Relaxed structures: CoCu on amorphous ZrO2

The learned potential PET-MAD made the oxide and the electrode by melting and quenching. DFT then relaxed the atoms toward forces of 0.1 eV/Å.

A periodic stack of oxide and electrode (Co53Cu53O84Zr42), relaxed in r2SCAN:
232
Lattice="10.5 0 0 0 10.5 0 0 0 25.9386" pbc="T T T"
Zr 2.146 8.425 0.121
Zr 2.126 2.823 0.168
Zr 9.788 0.546 0.266
O 0.523 9.489 0.357
Zr 7.616 3.235 0.588
Zr 9.908 5.92 0.605
O 3.342 4.392 0.695
O 1.128 6.865 1.013
O 3.782 6.899 1.042
O 5.879 9.997 1.103
O 3.431 1.559 1.194
O 0.806 4.287 1.157
O 0.822 1.653 1.423
O 6.372 7.465 1.41
O 6.068 4.707 1.547
O 3.174 9.453 1.509
O 8.549 9.617 1.63
O 8.681 1.759 1.744
O 6.119 2.071 1.65
O 8.741 4.612 1.74
Zr 2.353 5.566 2.124
O 9.266 7.021 2.279
Zr 4.68 8.311 2.388
Zr 7.17 0.372 2.533
Zr 2.372 0.648 2.712
Zr 7.407 6.24 2.726
Zr 10.387 3.071 2.842
Zr 5.467 3.417 3.222
O 3.779 4.677 3.345
Zr 9.617 8.678 3.418
O 0.948 9.594 3.358
O 3.017 7.233 3.491
O 3.925 2.052 3.69
O 1.097 4.565 3.659
O 5.613 6.979 3.747
O 5.835 9.587 3.728
O 1.346 2.007 3.891
O 7.059 4.628 3.971
O 8.569 10.329 4.119
O 6.459 1.711 4.191
O 3.39 10.087 4.161
O 7.958 7.652 4.349
O 9.161 2.726 4.38
Zr 2.589 3.401 4.906
O 0.352 7.465 4.877
Zr 2.09 8.63 4.944
Zr 4.292 6.012 5.03
Zr 4.805 0.739 5.122
O 4.944 4.003 5.341
Zr 6.387 8.311 5.424
Zr 8.293 1.35 5.488
O 2.514 5.414 5.694
O 4.069 8.025 5.82
Zr 7.215 4.618 6.008
O 3.204 1.708 6.126
O 6.497 10.329 6.061
O 9.024 5.403 6.187
Zr 0.521 5.793 6.189
O 6.06 6.326 6.242
O 1.465 10.01 6.301
O 1.163 3.353 6.421
O 7.319 2.743 6.649
O 9.704 1.047 6.901
Zr 1.295 1.37 7.157
Cu 2.915 7.393 7.437
Cu 0.847 8.636 7.637
Co 3.99 1.897 7.833
Cu 5.887 0.078 7.897
Cu 8.884 6.487 8.061
Cu 9.289 10.011 8.222
Cu 6.382 2.693 8.345
Cu 6.038 6.227 8.301
Cu 2.16 3.966 8.428
Cu 7.287 8.528 8.368
Cu 9.019 2.227 8.46
Cu 10.193 4.338 8.733
Co 0.942 6.452 8.664
Co 4.774 8.365 8.693
Co 3.598 10.286 8.881
Cu 3.606 5.973 9.278
Cu 7.755 4.595 9.351
Cu 1.241 10.198 9.446
Co 4.368 3.526 9.537
Co 9.938 8.114 9.617
Co 2.685 1.872 9.739
Co 5.036 1.301 9.802
Cu 2.47 8.204 9.771
Co 7.379 0.941 9.939
Co 0.561 2.651 10.056
Cu 9.781 0.722 10.237
Cu 7.438 6.974 10.204
Co 5.881 9.657 10.15
Co 9.684 5.931 10.333
Co 1.562 5.129 10.463
Co 5.714 5.265 10.54
Co 8.229 9.384 10.455
Co 8.72 2.794 10.738
Co 5.029 7.489 10.714
Co 6.401 3.015 10.773
Co 3.696 4.689 11.421
Cu 3.797 10.387 11.422
Cu 1.433 0.763 11.509
Co 0.759 7.13 11.466
Co 10.363 9.317 11.517
Co 3.035 6.877 11.636
Co 4.197 2.383 11.692
Co 1.981 3.103 11.755
Co 6.058 0.96 11.852
Cu 10.319 4.241 11.868
Cu 7.968 4.912 11.914
Co 8.95 7.535 11.928
Co 8.508 0.36 12.241
Co 2.068 9.02 12.339
Cu 6.709 8.969 12.261
Co 10.101 2.05 12.527
Cu 6.389 6.619 12.556
Cu 5.729 4.059 12.804
Co 1.866 5.29 12.826
Co 4.368 8.323 12.785
Co 7.73 2.502 12.878
Co 2.639 1.396 13.42
Cu 0.325 0.004 13.505
Co 3.419 3.672 13.535
Cu 4.37 5.958 13.54
Cu 9.991 5.696 13.615
Cu 0.196 8.106 13.619
Cu 6.783 0.366 13.921
Co 1.128 3.382 13.949
Co 2.412 7.295 13.88
Co 8.563 9.235 13.905
Co 4.926 1.978 13.972
Co 4.403 10.209 13.977
Cu 8.062 6.911 14.159
Co 9.428 3.356 14.426
Cu 7.377 4.675 14.397
Co 8.993 1.118 14.533
Co 6.271 8.567 14.603
Co 2.236 9.672 14.643
Co 5.058 4.255 15.216
Co 4.171 7.995 15.173
Cu 6.898 2.42 15.291
Cu 1.237 5.439 15.324
Cu 0.858 1.395 15.37
Co 3.35 1.162 15.536
Cu 10.114 7.148 15.608
Co 2.843 3.419 15.684
Co 5.875 6.463 15.72
Cu 10.165 9.512 15.717
Co 3.505 5.841 15.767
Co 5.522 0.439 15.885
Co 7.737 10.387 16.022
Cu 9.046 5.164 16.145
Co 8.013 8.127 16.141
Cu 1.837 7.831 16.214
Cu 0.467 3.473 16.476
Cu 8.723 2.754 16.678
Cu 3.693 9.666 16.718
Cu 4.904 2.56 16.886
Cu 6.875 4.347 16.864
Cu 1.467 10.255 17.044
Cu 5.918 8.858 17.084
Cu 9.712 0.735 17.278
Cu 2.324 2.055 17.51
Cu 3.879 7.399 17.596
Cu 2.303 4.627 17.652
Cu 4.777 5.076 17.719
Cu 7.05 1.246 17.827
Cu 6.925 6.767 17.844
Cu 9.475 7.287 17.838
Co 8.2 9.412 17.958
O 2.177 0.932 19.14
O 3.109 7.814 19.431
O 10.35 6.931 19.471
O 1.735 4.706 19.651
O 7.158 1.401 19.783
O 4.754 5.201 19.797
O 6.972 7.128 19.783
O 4.902 10.297 19.853
O 10.249 2.905 20.024
O 8.331 4.53 20.029
Zr 2.936 9.712 20.027
Zr 1.733 2.583 20.159
Zr 10.207 5.159 20.449
Zr 3.058 6.046 20.429
Zr 6.386 8.947 20.462
Zr 6.566 5.381 20.614
Zr 8.423 2.538 20.817
O 3.647 2.573 20.92
O 8.443 9.178 20.898
O 1.061 9.729 20.886
Zr 5.411 1.472 21.005
Zr 10.217 8.223 21.035
O 6.44 3.306 21.278
O 1.46 6.911 21.642
O 5.011 7.938 21.664
O 9.31 6.501 21.916
O 3.309 10.007 22.047
O 6.512 10.462 21.99
O 0.45 4.338 22.138
O 1.56 1.91 22.247
O 3.107 4.995 22.239
O 9.304 1.285 22.271
O 6.653 5.596 22.595
O 8.472 3.567 22.821
O 5.118 2.077 22.941
Zr 8.326 10.05 22.926
Zr 3.326 3.057 23.007
O 10.248 9.152 23.004
Zr 1.409 10.411 22.96
Zr 1.504 5.793 23.352
Zr 10.263 2.823 23.533
Zr 6.46 3.618 23.452
O 7.566 8.237 23.536
Zr 4.294 8.54 23.486
Zr 8.257 6.335 23.705
O 1.663 3.78 24.288
O 4.676 4.361 24.26
O 2.775 7.066 24.334
O 2.59 9.54 24.391
O 0.513 1.08 24.513
O 10.215 5.724 24.476
O 5.348 9.901 24.575
O 3.355 1.862 24.717
O 5.494 7.33 24.832
O 8.24 10.342 24.983
O 6.485 2.247 25.086
O 7.237 4.829 25.056
O 9.299 2.745 25.371
O 8.44 7.144 25.662
Zr 7.013 8.668 25.669
Zr 4.986 1.047 25.76
Zr 5.022 5.598 25.844

A periodic stack of oxide and electrode (Co53Cu53O84Zr42), relaxed in r2SCAN:
232
Lattice="10.5 0 0 0 10.5 0 0 0 26.2363" pbc="T T T"
Zr 6.191 8.288 0.038
Zr 3.685 10.352 0.234
Zr 7.502 1.665 0.326
Zr 3.275 3.244 0.608
O 6.61 10.324 0.765
O 7.091 3.689 0.889
O 9.806 4.818 1.014
O 1.44 2.44 1.136
O 5.601 6.477 1.128
O 9.368 2.325 1.183
Zr 9.27 6.743 1.17
O 1.847 10.173 1.179
O 4.478 8.765 1.259
O 2.176 7.225 1.542
O 7.722 8.158 1.524
O 4.198 1.444 1.597
O 9.947 10.355 1.822
O 3.595 4.658 2.018
Zr 3.944 6.944 2.302
Zr 7.935 9.923 2.407
O 7.328 1.522 2.5
Zr 8.382 3.772 2.536
Zr 1.311 8.745 2.563
Zr 0.531 1.584 2.678
O 10.162 7.629 2.818
O 8.328 5.841 2.901
Zr 5.264 1.141 3.411
O 10.005 3.068 3.564
O 6.217 9.794 3.602
O 3.036 8.411 3.68
O 2.139 2.559 3.85
O 5.287 3.096 3.848
O 1.025 10.35 3.923
Zr 3.436 4.185 4.03
O 4.677 6.088 4.176
O 8.714 9.35 4.296
O 2.067 5.575 4.371
O 7.772 3.741 4.525
Zr 8.934 7.058 4.451
O 3.732 0.594 4.792
O 6.374 1.159 5.376
O 7.151 7.482 5.398
O 9.742 5.552 5.493
O 0.297 7.927 5.475
Zr 3.184 9.268 5.5
O 10.494 1.544 5.62
Zr 6.935 9.709 5.574
Zr 9.58 3.434 5.658
Zr 10.339 9.967 5.675
Zr 2.137 1.917 5.818
Zr 6.255 3.186 5.778
O 3.798 3.251 5.922
Zr 5.256 6.745 5.976
Zr 1.237 6.09 6.059
O 5.095 8.931 6.157
O 1.095 3.836 6.253
O 3.093 7.23 6.332
O 1.776 10.353 6.523
O 5.888 5.029 6.653
O 8.604 10.032 6.671
O 8.068 3.029 6.928
Cu 3.928 2.806 7.806
Cu 8.672 0.816 8.02
Cu 0.855 3.722 8.248
Co 2.969 7.424 8.28
Cu 4.969 8.904 8.309
Cu 1.769 10.386 8.534
Cu 6.363 2.183 8.594
Cu 5.455 4.639 8.586
Co 8.753 3.111 8.699
Cu 0.931 6.168 8.75
Cu 9.263 7.522 8.763
Cu 4.323 0.619 8.993
Cu 3.093 4.769 9.202
Co 6.824 10.261 9.24
Co 0.02 1.702 9.519
Cu 9.465 5.197 9.504
Co 2.346 2.159 9.613
Co 4.851 6.953 9.705
Co 6.907 8.164 9.747
Cu 9.414 9.817 9.727
Cu 7.11 5.833 9.795
Co 0.825 8.341 9.876
Co 4.591 2.903 10.063
Co 8.147 1.434 10.2
Co 3.109 9.033 10.164
Co 2.475 6.769 10.404
Co 1.13 4.389 10.536
Cu 6.955 3.538 10.701
Co 5.984 1.126 10.777
Co 5.261 9.368 10.828
Co 1.356 0.004 10.852
Co 9.456 3.181 10.991
Co 8.645 7.508 11.028
Co 4.747 5.081 11.13
Co 3.591 1.044 11.251
Co 0.255 6.507 11.4
Co 1.03 2.317 11.542
Co 7.651 9.897 11.513
Co 3.039 3.353 11.642
Co 9.757 0.862 11.698
Co 8.516 5.263 11.66
Co 4.052 7.596 11.801
Cu 6.456 6.984 11.902
Co 9.974 9.01 11.965
Co 1.672 8.272 12.087
Cu 5.271 2.612 12.4
Cu 2.595 5.541 12.371
Co 7.607 1.637 12.55
Co 0.089 4.5 12.594
Co 3.228 9.88 12.766
Cu 5.52 0.2 12.903
Cu 6.472 4.722 12.912
Co 0.878 10.452 13.142
Co 2.465 1.627 13.216
Co 8.55 3.549 13.193
Co 4.652 6.145 13.501
Cu 9.116 6.487 13.532
Co 5.316 8.412 13.544
Cu 7.83 8.529 13.517
Co 10.486 2.13 13.61
Co 8.942 0.092 13.66
Co 4.037 4.003 13.723
Co 1.028 6.555 13.689
Co 1.792 3.77 13.898
Co 3.065 7.88 13.889
Cu 10.419 8.587 14.384
Cu 6.431 2.949 14.534
Co 6.72 6.623 14.469
Cu 4.363 1.63 14.596
Co 10.087 4.13 14.814
Cu 6.674 0.5 14.917
Co 7.957 4.857 15.082
Cu 2.837 5.619 15.083
Co 4.387 9.73 15.135
Cu 2.114 10.047 15.126
Cu 8.582 2.097 15.196
Cu 10.433 0.446 15.506
Co 4.607 7.296 15.53
Cu 1.657 2.04 15.556
Cu 5.38 4.885 15.637
Co 10.477 6.349 15.615
Cu 6.483 8.663 15.718
Co 8.553 7.419 15.793
Co 8.555 9.693 15.775
Cu 2.073 7.747 15.968
Cu 3.514 3.435 16.186
Cu 1.286 4.31 16.444
Co 3.552 0.965 16.741
Cu 5.538 2.24 16.74
Cu 0.041 8.639 16.826
Cu 7.452 3.555 17.02
Cu 6.91 6.129 17.02
Cu 10.074 2.344 17.1
Cu 9.488 4.734 17.138
Co 5.469 10.363 17.097
Cu 7.579 1.007 17.195
Cu 1.376 0.28 17.412
Cu 3.622 6.117 17.358
Cu 3.297 9.172 17.482
Cu 1.09 6.394 17.643
Cu 5.314 7.866 17.753
Cu 7.59 8.848 17.854
Cu 1.94 2.543 18.031
Cu 5.245 4.348 18.002
Cu 9.174 6.931 18
Cu 9.555 10.495 17.982
O 1.971 6.158 19.336
O 3.238 9.397 19.577
O 1.139 3.385 19.728
O 4.55 3.648 19.696
O 7.952 2.14 19.947
O 9.328 6.534 19.891
O 7.17 8.611 19.893
Zr 7.323 0.102 20.047
O 9.603 0.011 20.062
Zr 0.311 5.244 20.165
Zr 9.959 2.159 20.275
Zr 3.052 7.523 20.338
O 5.532 0.988 20.374
Zr 6.316 3.279 20.653
Zr 3.733 0.26 20.981
Zr 3.07 3.874 21.107
Zr 7.806 7.055 21.081
O 4.076 6.019 21.2
O 2.607 1.873 21.25
O 9.521 3.924 21.259
O 6.904 5.144 21.257
O 1.45 8.078 21.471
Zr 0.005 9.67 21.716
O 1.52 5.154 21.789
O 9.111 8.317 22.053
O 4.03 8.895 22.085
O 10.002 1.319 22.189
O 4.887 3.703 22.198
O 7.333 10.422 22.233
O 6.216 7.624 22.336
O 1.879 10.301 22.434
O 7.237 2.57 22.517
O 4.465 0.858 22.948
Zr 5.278 5.958 22.911
O 8.531 6.194 22.991
Zr 8.491 4.192 23.104
Zr 5.802 9.475 23.247
O 2.673 3.427 23.277
Zr 2.385 8.393 23.455
Zr 2.253 1.45 23.617
Zr 8.501 0.946 23.665
O 3.305 6.552 23.651
O 10.017 9.744 23.818
Zr 5.275 2.602 23.909
Zr 1.669 5.26 23.873
O 0.785 7.194 23.939
O 6.558 4.536 23.977
O 10.303 4.529 24.165
Zr 9.135 7.747 24.173
O 7.38 8.858 24.518
O 6.547 1.284 24.713
O 8.681 2.797 24.766
O 5.562 6.787 24.819
O 0.704 1.576 24.903
O 4.793 9.394 24.989
O 2.16 9.768 24.968
O 3.561 1.644 25.248
O 4.775 3.844 25.563
O 8.847 0.423 25.654
O 1.904 4.318 25.711
O 8.059 6.461 25.736
Zr 10.485 3.358 25.943
Zr 0.211 10.171 25.925
Zr 6.32 5.213 25.95
O 10.097 8.216 26.114

A periodic stack of oxide and electrode (Co53Cu53O84Zr42), relaxed in r2SCAN:
232
Lattice="10.5 0 0 0 10.5 0 0 0 25.6402" pbc="T T T"
Zr 6.25 6.101 0.024
O 4.208 10.17 0.005
Zr 3.389 8.386 0.118
Zr 1.298 5.524 0.186
Zr 7.365 2.568 0.342
O 0.172 0.81 0.416
Zr 1.608 2.284 0.688
O 5.521 1.668 0.818
O 4.488 6.657 0.774
O 8.028 0.715 0.938
O 6.058 4.269 1.088
O 2.013 7.187 1.274
O 6.288 9.043 1.284
O 7.671 6.641 1.445
O 10.31 5.987 1.618
O 1.896 4.152 1.679
O 9.082 9.028 1.744
Zr 4.371 3.432 1.797
O 3.059 1.306 1.887
Zr 4.939 0.125 2.167
Zr 9.573 0.671 2.245
O 8.435 2.892 2.215
Zr 8.615 4.975 2.221
O 3.725 8.897 2.226
O 0.638 2 2.623
Zr 0.323 7.794 2.578
Zr 3.758 6.918 2.895
Zr 7.356 8.225 2.868
O 0.712 9.811 2.99
O 5.133 2.249 3.219
O 3.822 4.858 3.183
O 5.813 6.946 3.224
O 6.601 10.235 3.379
Zr 2 0.823 3.656
O 10.007 4.271 3.83
O 1.734 6.688 3.792
O 9.27 7.299 3.764
Zr 1.515 4.396 3.854
O 7.387 4.738 3.947
O 8.953 1.048 4.202
O 3.875 0.171 4.263
O 2.582 2.765 4.384
Zr 8.465 3.025 4.627
O 7.275 8.374 4.935
O 4.046 7.008 4.972
Zr 4.644 2.737 5.13
Zr 6.065 6.111 5.09
Zr 7.169 0.049 5.269
O 6.718 2.082 5.373
O 1.56 0.402 5.642
O 1.504 5 5.833
O 5.15 4.498 5.863
Zr 9.023 7.739 5.873
O 0.596 8.013 5.908
Zr 2.258 6.859 5.978
O 7.805 6.135 6.191
O 8.892 9.923 6.292
Zr 3.618 10.304 6.289
O 9.528 2.621 6.384
O 5.618 10.001 6.381
Zr 10.392 0.795 6.708
O 3.949 1.744 6.718
O 3.251 8.42 7.036
Cu 0.323 5.216 7.47
Co 6.914 6.952 7.642
Cu 5.723 4.717 7.794
Co 0.401 8.244 7.769
Co 6.22 9.337 8.046
Co 4.653 7.632 8.125
Co 8.668 9.354 8.15
Co 9.65 3.107 8.305
Cu 8.143 5.029 8.352
Cu 3.382 1.312 8.608
Co 2.445 9.098 8.585
Cu 3.624 5.527 8.725
Co 7.121 2.839 8.756
Co 9.442 7.08 8.842
Co 0.357 10.104 8.937
Co 5.939 1.029 8.957
Cu 1.045 1.788 9.076
Cu 1.792 4.117 9.13
Cu 1.446 6.605 9.248
Cu 4.659 3.179 9.345
Co 7.39 7.968 9.539
Co 4.456 9.697 9.493
Cu 8.939 1.116 9.595
Co 5.774 6.32 9.621
Co 10.173 5.075 9.775
Co 7.112 10.061 10.176
Co 8.547 3.53 10.322
Cu 3.408 7.447 10.276
Co 6.358 4.269 10.43
Co 9.295 8.962 10.354
Cu 2.334 0.279 10.518
Cu 8.076 5.981 10.648
Cu 2.844 2.749 10.742
Cu 1.219 8.683 10.652
Co 0.301 3.131 10.783
Co 4.624 0.987 10.872
Co 5.554 8.31 10.911
Cu 6.969 1.864 11.063
Cu 3.937 4.999 11.085
Co 10.228 6.893 11.23
Cu 0.031 0.28 11.339
Co 1.442 5.121 11.602
Co 7.617 8.33 11.862
Co 3.753 9.407 11.901
Co 9.583 4.73 12.039
Cu 6.17 6.186 11.976
Co 5.048 3.054 12.054
Co 5.948 10.263 12.205
Cu 8.377 0.036 12.294
Cu 1.462 1.788 12.322
Cu 9.175 2.261 12.287
Cu 4.005 6.927 12.527
Co 7.365 4.138 12.613
Cu 1.842 7.609 12.553
Co 2.985 3.571 13.006
Co 8.532 6.633 12.996
Cu 10.101 8.739 12.974
Co 3.878 0.962 13.052
Co 1.775 10.047 13.089
Cu 6.639 1.809 13.444
Co 0.203 6.151 13.435
Cu 5.712 8.232 13.395
Co 4.887 4.867 13.511
Cu 0.528 3.615 13.554
Co 2.501 5.634 13.945
Co 10.427 0.712 13.975
Co 7.904 8.768 14.113
Co 6.781 6.134 14.272
Cu 3.555 9.268 14.404
Co 2.179 1.559 14.489
Co 8.923 4.809 14.538
Co 8.793 2.54 14.569
Co 8.219 0.358 14.665
Cu 4.527 2.659 14.671
Cu 5.823 10.23 14.697
Cu 6.668 3.859 14.944
Cu 4.398 7.025 14.93
Cu 1.223 7.957 14.874
Co 2.272 3.717 15.273
Cu 9.125 7.036 15.411
Co 0.7 5.563 15.487
Co 1.509 10.245 15.717
Cu 6.579 7.935 15.846
Cu 9.754 9.29 15.771
Cu 6.457 1.648 15.899
Co 0.016 3.432 15.887
Cu 4.42 4.838 15.912
Cu 3.854 0.682 16.021
Co 9.892 1.218 16.116
Co 2.566 6.387 16.3
Cu 7.321 5.666 16.534
Co 1.608 1.863 16.639
Co 2.87 8.53 16.619
Cu 8.296 3.163 16.837
Cu 7.556 10.066 16.81
Cu 5.031 9.355 16.921
Cu 3.769 2.827 17.096
Cu 9.62 5.289 17.214
Cu 4.877 6.871 17.232
Cu 6.004 3.793 17.287
Cu 0.481 7.496 17.28
Co 1.813 4.477 17.373
Cu 8.296 7.695 17.635
Cu 0.313 10.287 17.82
Cu 2.744 0.035 18.095
Cu 10.423 2.815 18.094
Zr 5.804 1.22 18.566
O 7.502 0.16 18.708
O 7.098 2.856 18.705
O 4.978 6.425 19.096
O 2.358 4.77 19.168
O 0.745 7.275 19.527
O 7.299 8.071 19.491
O 4.441 2.53 19.568
Zr 4.289 4.611 19.556
O 10.337 10.141 19.722
Zr 5.008 8.304 19.774
O 10.246 3.193 19.946
Zr 0.559 5.316 19.932
O 5.011 10.383 19.932
O 8.913 5.324 19.96
O 2.322 0.167 20.254
Zr 8.137 3.369 20.332
Zr 8.371 9.785 20.279
O 6.459 4.773 20.722
Zr 1.293 8.871 20.668
O 3.255 8.03 20.814
Zr 0.48 1.47 20.91
Zr 7.633 6.575 20.946
O 8.762 1.354 21.066
Zr 3.921 1.282 21.201
O 2.203 2.464 21.278
O 9.18 8.08 21.329
O 6.089 2.055 21.475
O 4.001 5.041 21.587
O 5.841 7.628 21.598
O 1.334 5.165 21.793
O 7.209 9.944 21.941
O 0.54 10.362 22.245
O 7.912 3.517 22.409
O 1.236 7.726 22.425
Zr 5.676 3.954 22.546
Zr 3.018 6.641 22.493
O 0.127 2.832 22.644
O 8.574 5.982 22.71
O 4.422 0.117 22.843
Zr 7.48 1.363 22.828
O 3.959 2.757 22.912
Zr 1.996 3.556 23.068
Zr 9.857 7.498 23.202
Zr 5.731 8.993 23.161
Zr 9.327 4.119 23.839
O 4.04 7.878 23.791
O 5.88 5.337 23.885
O 6.16 2.561 24.13
O 2.549 5.468 24.125
O 6.68 0.031 24.32
O 9.422 9.147 24.311
Zr 0.696 10.441 24.284
O 2.158 1.38 24.362
O 8.69 2.125 24.398
O 10.353 6.021 24.482
O 6.84 7.88 24.521
Zr 4.415 1.443 24.616
O 1.641 8.912 24.933
O 0.724 3.66 24.969
O 3.491 3.068 25.59
O 8.334 4.451 25.619
Zr 7.798 9.407 25.624

A periodic stack of oxide and electrode (Co53Cu53O84Zr42), relaxed in r2SCAN:
232
Lattice="10.5 0 0 0 10.5 0 0 0 25.9182" pbc="T T T"
O 4.286 2.458 0.037
Zr 6.78 5.609 0.278
Zr 8.658 8.918 0.279
Zr 3.311 7.293 0.373
O 4.614 8.914 0.45
O 2.342 0.395 0.549
Zr 9.64 3.928 0.62
O 8.239 2.219 0.696
O 0.897 2.615 0.877
O 1.587 8.159 0.945
Zr 6.187 2.225 1.046
O 0.55 5.192 1.054
O 4.92 6.205 1.051
O 7.139 7.622 1.09
O 10.212 10.352 1.094
O 5.102 0.652 1.671
O 6.069 4.159 1.715
O 9.595 7.728 1.667
O 7.665 10.045 1.781
O 3.011 3.891 1.911
O 8.25 5.229 1.857
Zr 5.762 9.26 2.191
Zr 1.604 9.809 2.168
Zr 0.729 6.641 2.415
Zr 9.014 1.059 2.503
O 2.916 6.741 2.528
O 9.563 3.108 2.713
Zr 4.316 5.132 2.741
Zr 1.367 2.927 2.99
Zr 8.087 7.124 3.017
O 7.108 1.95 3.066
O 3.548 9.45 3.107
O 0.558 0.822 3.248
Zr 7.498 3.964 3.419
O 6.06 7.748 3.528
O 1.179 8.435 3.604
O 2.954 1.862 3.676
O 1.343 4.846 3.692
O 5.404 3.934 4.016
O 9.875 6.517 3.958
O 5.957 10.309 4.176
O 7.472 5.675 4.461
Zr 2.965 7.679 4.52
O 8.343 8.523 4.495
Zr 3.903 0.434 4.623
O 8.891 0.777 4.555
O 3.881 5.837 4.698
O 0.606 2.765 5.096
Zr 7.032 1.275 5.266
Zr 0.33 0.733 5.416
O 7.676 3.271 5.444
O 2.181 10.371 5.519
Zr 6.51 8.528 5.564
O 4.404 8.703 5.563
O 4.988 1.908 5.723
Zr 0.917 4.736 5.654
O 1.397 6.909 5.712
Zr 4.488 4.038 5.843
Zr 9.749 7.629 5.768
O 10.163 9.508 6.339
O 2.608 4.184 6.506
O 9.746 5.497 6.495
Zr 7.735 5.071 6.557
O 7.817 7.217 6.632
O 6.907 10.229 6.583
O 5.733 5.161 6.869
Cu 1.998 7.318 7.476
Cu 4.159 8.742 7.486
Cu 4.458 1.645 7.638
Cu 2.333 10.374 7.568
Cu 10.312 10.441 8.091
Co 6.022 10.15 8.294
Co 2.744 4.285 8.407
Cu 8.692 2.204 8.47
Co 5.225 4.295 8.549
Cu 0.271 3.976 8.562
Cu 4.137 6.555 8.596
Co 2.018 1.992 8.723
Cu 8.751 6.394 9.012
Cu 7.526 4.233 9.201
Cu 0.22 8.077 9.157
Cu 6.309 1.937 9.335
Cu 8.197 10.395 9.3
Co 2.661 8.448 9.381
Co 3.87 0.295 9.481
Co 1.967 6.191 9.614
Cu 7.198 8.251 9.581
Co 3.907 2.752 9.744
Co 4.878 8.648 9.739
Co 0.075 1.603 9.755
Co 1.447 10.224 9.905
Cu 6.022 6.135 10.113
Cu 9.424 3.588 10.422
Co 3.774 4.959 10.408
Co 0.075 5.79 10.49
Co 1.549 3.689 10.617
Co 6.07 10.346 10.623
Cu 9.135 7.916 10.938
Co 2.259 1.527 11.025
Co 8.328 1.473 11.002
Cu 5.899 3.715 10.995
Co 9.903 10.232 11.039
Co 3.626 7.206 11.082
Cu 8.298 5.593 11.247
Co 4.649 1.411 11.429
Co 1.309 8.088 11.385
Co 3.291 9.608 11.421
Cu 5.885 7.97 11.801
Co 0.051 1.976 12.006
Co 3.567 3.369 12.057
Cu 1.993 5.629 12.074
Cu 7.722 9.561 12.19
Co 1.269 10.306 12.33
Co 6.633 1.473 12.421
Cu 8.063 3.45 12.446
Co 10.353 4.415 12.407
Cu 6.41 5.683 12.555
Co 10.348 6.63 12.61
Cu 5.047 10.056 12.933
Cu 4.15 5.559 12.953
Co 10.081 8.897 13.017
Co 3.044 1.251 13.133
Cu 8.158 7.152 13.195
Co 1.557 3.181 13.281
Cu 9.021 0.731 13.361
Co 5.679 3.557 13.38
Cu 3.932 7.895 13.584
Co 1.493 7.83 13.734
Co 0.825 1.057 14.173
Co 6.293 8.25 14.151
Cu 9.773 2.974 14.342
Co 3.58 3.543 14.323
Cu 1.071 5.404 14.28
Co 2.394 9.849 14.27
Co 6.864 0.093 14.367
Cu 8.075 4.907 14.443
Co 7.357 2.299 14.455
Cu 4.981 1.594 14.601
Co 8.485 9.039 14.604
Co 5.779 5.657 14.863
Cu 9.983 7.085 15.106
Cu 3.354 5.75 15.313
Co 0.268 9.511 15.256
Cu 4.535 9.819 15.29
Co 2.635 1.669 15.386
Co 5.992 3.606 15.71
Co 7.539 7.071 15.723
Co 1.633 3.683 15.754
Cu 8.818 0.588 15.881
Co 5.121 7.521 15.924
Cu 2.763 8.044 15.904
Cu 9.919 4.656 16.127
Co 8.149 3.156 16.33
Co 6.744 9.271 16.258
Cu 0.099 1.99 16.476
Cu 6.601 1.177 16.618
Cu 1.357 5.979 16.637
Cu 3.796 3.499 16.703
Co 8.953 8.753 16.842
Cu 2.133 10.269 16.79
Cu 4.284 1.097 17.032
Co 7.325 5.166 17.076
Cu 4.961 5.494 17.183
Cu 0.745 8.177 17.264
Cu 9.381 6.559 17.508
Cu 4.561 9.203 17.586
Cu 2.114 2.095 17.705
Co 10.294 10.346 17.796
Cu 5.914 3.027 17.976
Cu 6.664 7.612 17.965
Cu 8.684 1.784 18.115
Co 7.735 10.02 18.225
O 7.752 5.236 18.963
O 3.844 5.4 19.38
O 3.898 9.063 19.398
O 0.095 4.556 19.468
O 1.745 6.832 19.513
O 0.395 9.746 19.464
O 2.483 2.427 19.62
Zr 2.042 4.384 19.616
Zr 3.301 0.571 19.79
Zr 5.883 5.18 19.848
O 5.72 7.239 19.821
O 5.659 3.152 19.925
O 8.52 2.529 20.144
O 7.644 10.486 20.118
Zr 3.573 7.25 20.361
Zr 0.282 7.871 20.414
Zr 6.007 9.183 20.359
Zr 9.705 0.581 20.509
Zr 8.939 4.604 20.483
O 5.122 0.571 20.67
Zr 6.756 1.826 20.944
O 2.327 10.464 21.339
O 9.552 6.554 21.393
O 0.3 1.841 21.584
O 6.973 5.02 21.569
O 1.952 4.435 21.677
O 9.932 9.328 21.709
O 4.452 8.559 21.822
O 1.923 7.572 21.92
O 4.402 5.878 21.957
O 6.966 8.62 22.132
O 8.175 0.9 22.48
O 9.319 4.154 22.507
O 6.391 2.641 22.775
Zr 0.645 3.247 22.839
Zr 2.599 9.332 22.901
Zr 5.727 4.542 23.206
Zr 8.543 9.458 23.154
Zr 2.762 5.796 23.267
Zr 9.524 6.036 23.506
Zr 5.531 8.251 23.629
O 3.852 4.158 23.835
O 0.791 5.314 23.804
O 4.3 10.051 23.873
O 1.234 10.089 24.101
O 3.454 7.614 24.157
Zr 7.779 1.985 24.279
O 1.815 2.378 24.324
O 6.097 6.327 24.296
O 9.427 7.937 24.31
O 9.805 2.694 24.634
O 7.068 8.992 24.675
O 9.036 0.159 24.814
O 6.653 3.802 25.038
O 6.295 1.059 25.237
O 8.717 5.346 25.225
Zr 0.504 0.952 25.326
O 2.702 5.585 25.443
Zr 4.22 0.401 25.682
Zr 2.69 3.586 25.769
